Relaxed crystal structures

ScIr4InAs (P4/mmm), relaxed in r2SCAN:
{"group": "P4/mmm", "cell": {"a": 4.273, "c": 6.249}, "sites": [["Sc", "1a", 0, 0, 0], ["Ir", "4i", 0, 0.5, 0.2775], ["In", "1c", 0.5, 0.5, 0], ["As", "1b", 0, 0, 0.5]]}

TiPt4InSi (P4/mmm), relaxed in r2SCAN:
{"group": "P4/mmm", "cell": {"a": 4.021, "c": 6.943}, "sites": [["Ti", "1a", 0, 0, 0], ["Pt", "4i", 0, 0.5, 0.2898], ["In", "1c", 0.5, 0.5, 0], ["Si", "1b", 0, 0, 0.5]]}

OsPt4InSi (P4/mmm), relaxed in r2SCAN:
{"group": "P4/mmm", "cell": {"a": 3.954, "c": 7.048}, "sites": [["Os", "1a", 0, 0, 0], ["Pt", "4i", 0, 0.5, 0.2946], ["In", "1c", 0.5, 0.5, 0], ["Si", "1b", 0, 0, 0.5]]}

ZrCoInGa4 (P4/mmm), relaxed in r2SCAN:
{"group": "P4/mmm", "cell": {"a": 4.204, "c": 6.672}, "sites": [["Zr", "1a", 0, 0, 0], ["Ga", "4i", 0, 0.5, 0.3106], ["In", "1c", 0.5, 0.5, 0], ["Co", "1b", 0, 0, 0.5]]}

ZrOsInGa4 (P4/mmm), relaxed in r2SCAN:
{"group": "P4/mmm", "cell": {"a": 4.311, "c": 6.772}, "sites": [["Zr", "1a", 0, 0, 0], ["Ga", "4i", 0, 0.5, 0.3048], ["In", "1c", 0.5, 0.5, 0], ["Os", "1b", 0, 0, 0.5]]}

ScCoInAl4 (P4/mmm), relaxed in r2SCAN:
{"group": "P4/mmm", "cell": {"a": 4.176, "c": 6.764}, "sites": [["Sc", "1a", 0, 0, 0], ["Al", "4i", 0, 0.5, 0.3114], ["In", "1c", 0.5, 0.5, 0], ["Co", "1b", 0, 0, 0.5]]}

HfCoInAl4 (P4/mmm), relaxed in r2SCAN:
{"group": "P4/mmm", "cell": {"a": 4.173, "c": 6.706}, "sites": [["Hf", "1a", 0, 0, 0], ["Al", "4i", 0, 0.5, 0.3098], ["In", "1c", 0.5, 0.5, 0], ["Co", "1b", 0, 0, 0.5]]}

HfFeInAl4 (P4/mmm), relaxed in r2SCAN:
{"group": "P4/mmm", "cell": {"a": 4.181, "c": 6.768}, "sites": [["Hf", "1a", 0, 0, 0], ["Al", "4i", 0, 0.5, 0.3115], ["In", "1c", 0.5, 0.5, 0], ["Fe", "1b", 0, 0, 0.5]]}

ScIrInAl4 (P4/mmm), relaxed in r2SCAN:
{"group": "P4/mmm", "cell": {"a": 4.281, "c": 6.825}, "sites": [["Sc", "1a", 0, 0, 0], ["Al", "4i", 0, 0.5, 0.3049], ["In", "1c", 0.5, 0.5, 0], ["Ir", "1b", 0, 0, 0.5]]}

ScNiInAl4 (P4/mmm), relaxed in r2SCAN:
{"group": "P4/mmm", "cell": {"a": 4.2, "c": 6.757}, "sites": [["Sc", "1a", 0, 0, 0], ["Al", "4i", 0, 0.5, 0.3075], ["In", "1c", 0.5, 0.5, 0], ["Ni", "1b", 0, 0, 0.5]]}

ScFeInAl4 (P4/mmm), relaxed in r2SCAN:
{"group": "P4/mmm", "cell": {"a": 4.22, "c": 6.77}, "sites": [["Sc", "1a", 0, 0, 0], ["Al", "4i", 0, 0.5, 0.3105], ["In", "1c", 0.5, 0.5, 0], ["Fe", "1b", 0, 0, 0.5]]}
